Relaxed structures from a DFT study of MeOH adsorbed on bare Si0.5Ge0.5(100), with buckled dimers (p(2×2))

They can include metastable forms and reference structures, such as a clean host or a free molecule. Learned potentials proposed many of the starting structures, and made any amorphous part.

A slab (CGe28H20OSi28), relaxed in r2SCAN+rVV10 with the first 32 atoms held:
78
Lattice="11.0667 0 0 0 11.0667 0 0 0 27" pbc="T T F"
H 3.598 0.842 5.015
H 9.121 0.841 5.006
H 4.704 1.916 5.021
H 10.257 1.954 5.036
H 0.807 3.582 5.037
H 6.372 3.599 5.017
H 1.93 4.685 5.029
H 7.483 4.721 5.046
H 9.133 6.326 5.044
H 3.584 6.371 5
H 4.724 7.489 5.036
H 10.237 7.505 5.044
H 0.831 9.102 5.049
H 6.342 9.119 5.042
H 1.928 10.234 5.017
H 7.467 10.225 5.018
Ge 2.767 0 5.959
Ge 8.3 0 5.959
Si 0 2.767 5.959
Ge 5.533 2.767 5.959
Ge 2.767 5.533 5.959
Si 8.3 5.533 5.959
Si 0 8.3 5.959
Si 5.533 8.3 5.959
Si 1.383 1.383 7.343
Ge 6.917 1.383 7.343
Si 4.15 4.15 7.343
Ge 9.683 4.15 7.343
Si 1.383 6.917 7.343
Si 6.917 6.917 7.343
Ge 4.15 9.683 7.343
Ge 9.683 9.683 7.343
Si 2.71 2.829 8.671
Si 0.038 5.525 8.7
Ge 5.543 5.518 8.725
Ge 2.769 8.253 8.74
Si 8.245 8.323 8.688
Si 5.547 11.061 8.714
Ge 0.005 0.032 8.764
Ge 8.344 2.719 8.791
Ge 4.096 1.397 9.969
Ge 9.643 6.91 9.978
Si 1.403 9.666 10.045
Si 1.349 4.15 10.135
Si 6.943 4.137 10.066
Si 9.73 1.384 10.242
Ge 4.186 6.903 10.23
Ge 6.901 9.692 10.178
Si 2.765 11.047 11.324
Ge 5.513 2.776 11.41
Si 8.268 5.544 11.359
Ge 11.025 8.324 11.388
Si 0.044 2.769 11.575
Ge 2.711 5.51 11.625
Si 5.543 8.319 11.634
Ge 8.356 11.055 11.669
Si 1.505 1.309 12.785
Si 4.05 9.742 12.831
Ge 9.614 4.214 12.872
Si 7.033 6.917 12.859
Ge 6.975 1.534 13.03
Ge 4.055 4.011 13.047
Ge 1.444 7.11 13.011
Si 9.699 9.526 12.983
Si 4.848 0.703 13.63
Si 6.173 4.889 13.648
Si 10.387 6.326 13.656
Si 0.617 10.467 13.848
Ge 3.103 2.181 14.484
Ge 7.865 3.359 14.517
Ge 8.676 7.849 14.486
Ge 2.424 8.879 14.494
H 10.541 1.976 15.123
H 9.37 0.643 15.366
O 0.262 0.088 15.599
C 10.282 1.108 15.729
H 1.104 0.451 15.934
H 10.193 1.367 16.781

A slab (CGe28H20OSi28), relaxed in r2SCAN+rVV10 with the first 32 atoms held:
78
Lattice="11.0667 0 0 0 11.0667 0 0 0 27" pbc="T T F"
H 3.598 0.842 5.015
H 9.121 0.841 5.006
H 4.704 1.916 5.021
H 10.257 1.954 5.036
H 0.807 3.582 5.037
H 6.372 3.599 5.017
H 1.93 4.685 5.029
H 7.483 4.721 5.046
H 9.133 6.326 5.044
H 3.584 6.371 5
H 4.724 7.489 5.036
H 10.237 7.505 5.044
H 0.831 9.102 5.049
H 6.342 9.119 5.042
H 1.928 10.234 5.017
H 7.467 10.225 5.018
Ge 2.767 0 5.959
Ge 8.3 0 5.959
Si 0 2.767 5.959
Ge 5.533 2.767 5.959
Ge 2.767 5.533 5.959
Si 8.3 5.533 5.959
Si 0 8.3 5.959
Si 5.533 8.3 5.959
Si 1.383 1.383 7.343
Ge 6.917 1.383 7.343
Si 4.15 4.15 7.343
Ge 9.683 4.15 7.343
Si 1.383 6.917 7.343
Si 6.917 6.917 7.343
Ge 4.15 9.683 7.343
Ge 9.683 9.683 7.343
Si 2.711 2.829 8.671
Si 0.039 5.524 8.7
Ge 5.544 5.517 8.725
Ge 2.77 8.252 8.74
Si 8.246 8.323 8.688
Si 5.548 11.06 8.714
Ge 0.005 0.031 8.764
Ge 8.345 2.719 8.791
Ge 4.096 1.397 9.969
Ge 9.644 6.909 9.977
Si 1.404 9.665 10.045
Si 1.351 4.149 10.135
Si 6.944 4.136 10.066
Si 9.732 1.383 10.242
Ge 4.187 6.903 10.23
Ge 6.902 9.692 10.178
Si 2.765 11.046 11.325
Ge 5.515 2.774 11.41
Si 8.27 5.543 11.359
Ge 11.026 8.323 11.388
Si 0.046 2.768 11.575
Ge 2.713 5.508 11.625
Si 5.544 8.318 11.634
Ge 8.358 11.054 11.669
Si 1.507 1.308 12.787
Si 4.052 9.741 12.83
Ge 9.616 4.213 12.872
Si 7.035 6.916 12.859
Ge 6.977 1.533 13.03
Ge 4.058 4.011 13.048
Ge 1.446 7.109 13.011
Si 9.701 9.525 12.983
Si 4.849 0.703 13.63
Si 6.176 4.887 13.648
Si 10.389 6.325 13.656
Si 0.619 10.465 13.847
Ge 3.106 2.181 14.485
Ge 7.869 3.358 14.517
Ge 8.679 7.849 14.487
Ge 2.426 8.877 14.492
H 10.585 1.988 15.156
H 9.388 0.67 15.348
O 0.266 0.077 15.602
C 10.302 1.111 15.737
H 1.111 0.42 15.947
H 10.198 1.346 16.793

A slab (CGe28H20OSi28), relaxed in r2SCAN+rVV10 with the first 32 atoms held:
78
Lattice="11.0667 0 0 0 11.0667 0 0 0 27" pbc="T T F"
H 3.598 0.842 5.015
H 9.121 0.841 5.006
H 4.704 1.916 5.021
H 10.257 1.954 5.036
H 0.807 3.582 5.037
H 6.372 3.599 5.017
H 1.93 4.685 5.029
H 7.483 4.721 5.046
H 9.133 6.326 5.044
H 3.584 6.371 5
H 4.724 7.489 5.036
H 10.237 7.505 5.044
H 0.831 9.102 5.049
H 6.342 9.119 5.042
H 1.928 10.234 5.017
H 7.467 10.225 5.018
Ge 2.767 0 5.959
Ge 8.3 0 5.959
Si 0 2.767 5.959
Ge 5.533 2.767 5.959
Ge 2.767 5.533 5.959
Si 8.3 5.533 5.959
Si 0 8.3 5.959
Si 5.533 8.3 5.959
Si 1.383 1.383 7.343
Ge 6.917 1.383 7.343
Si 4.15 4.15 7.343
Ge 9.683 4.15 7.343
Si 1.383 6.917 7.343
Si 6.917 6.917 7.343
Ge 4.15 9.683 7.343
Ge 9.683 9.683 7.343
Si 2.712 2.829 8.671
Si 0.044 5.525 8.703
Ge 5.547 5.519 8.721
Ge 2.771 8.253 8.74
Si 8.246 8.323 8.69
Si 5.541 11.062 8.719
Ge 11.065 0.032 8.761
Ge 8.346 2.718 8.789
Ge 4.114 1.426 9.979
Ge 9.656 6.924 9.982
Si 1.421 9.692 10.036
Si 1.349 4.141 10.138
Si 6.959 4.152 10.057
Si 9.719 1.369 10.243
Ge 4.183 6.894 10.227
Ge 6.889 9.681 10.178
Si 2.773 -0.001 11.324
Ge 5.575 2.775 11.406
Si 8.292 5.549 11.357
Ge 0.017 8.323 11.395
Si 0.037 2.751 11.569
Ge 2.744 5.471 11.625
Si 5.534 8.302 11.64
Ge 8.33 11.046 11.672
Si 1.488 1.319 12.819
Si 4.03 9.751 12.798
Ge 9.594 4.157 12.872
Si 7.016 6.868 12.857
Ge 6.915 1.504 13.021
Ge 4.069 3.953 13.041
Ge 1.453 7.049 13.019
Si 9.647 9.496 12.989
Si 6.186 4.814 13.638
Si 0.651 10.352 13.594
Si 10.399 6.242 13.663
Si 4.872 0.585 13.889
Ge 3.081 2.183 14.521
Ge 7.877 3.283 14.536
Ge 8.694 7.772 14.466
Ge 2.401 8.877 14.452
H 5.978 9.052 15.189
H 7.163 10.378 15.389
O 5.214 10.955 15.641
C 6.253 9.929 15.775
H 4.367 10.596 15.967
H 6.356 9.689 16.83

A slab (CGe28H20OSi28), relaxed in r2SCAN+rVV10 with the first 32 atoms held:
78
Lattice="11.0667 0 0 0 11.0667 0 0 0 27" pbc="T T F"
H 3.598 0.842 5.015
H 9.121 0.841 5.006
H 4.704 1.916 5.021
H 10.257 1.954 5.036
H 0.807 3.582 5.037
H 6.372 3.599 5.017
H 1.93 4.685 5.029
H 7.483 4.721 5.046
H 9.133 6.326 5.044
H 3.584 6.371 5
H 4.724 7.489 5.036
H 10.237 7.505 5.044
H 0.831 9.102 5.049
H 6.342 9.119 5.042
H 1.928 10.234 5.017
H 7.467 10.225 5.018
Ge 2.767 0 5.959
Ge 8.3 0 5.959
Si 0 2.767 5.959
Ge 5.533 2.767 5.959
Ge 2.767 5.533 5.959
Si 8.3 5.533 5.959
Si 0 8.3 5.959
Si 5.533 8.3 5.959
Si 1.383 1.383 7.343
Ge 6.917 1.383 7.343
Si 4.15 4.15 7.343
Ge 9.683 4.15 7.343
Si 1.383 6.917 7.343
Si 6.917 6.917 7.343
Ge 4.15 9.683 7.343
Ge 9.683 9.683 7.343
Si 2.714 2.826 8.673
Si 0.05 5.523 8.7
Ge 5.543 5.517 8.723
Ge 2.767 8.256 8.744
Si 8.242 8.326 8.686
Si 5.537 11.06 8.715
Ge 0.006 0.03 8.766
Ge 8.349 2.715 8.787
Ge 4.093 1.395 9.982
Ge 9.64 6.904 9.961
Si 6.938 4.122 10.053
Si 1.365 4.152 10.141
Si 1.405 9.672 10.058
Si 9.736 1.383 10.241
Ge 4.185 6.906 10.23
Ge 6.891 9.693 10.174
Si 8.274 5.533 11.323
Ge 5.504 2.773 11.402
Ge 11.027 8.316 11.395
Si 2.754 11.051 11.361
Si 0.046 2.778 11.571
Ge 2.746 5.495 11.639
Si 5.546 8.313 11.638
Ge 8.332 0.004 11.656
Si 1.503 1.367 12.843
Si 7.047 6.87 12.805
Si 4.063 9.752 12.849
Ge 9.607 4.206 12.85
Ge 6.984 1.558 13.03
Ge 4.14 4.006 13.028
Ge 1.446 7.088 13.014
Si 9.637 9.535 12.993
Si 4.861 0.729 13.636
Si 10.387 6.301 13.645
Si 0.639 10.409 13.608
Si 6.175 4.96 13.887
Ge 3.141 2.225 14.521
Ge 7.937 3.323 14.543
Ge 8.656 7.814 14.451
Ge 2.367 8.918 14.47
H 5.095 7.575 15.182
H 3.892 6.265 15.381
O 5.833 5.663 15.64
C 4.807 6.703 15.769
H 6.681 6.01 15.975
H 4.704 6.945 16.823
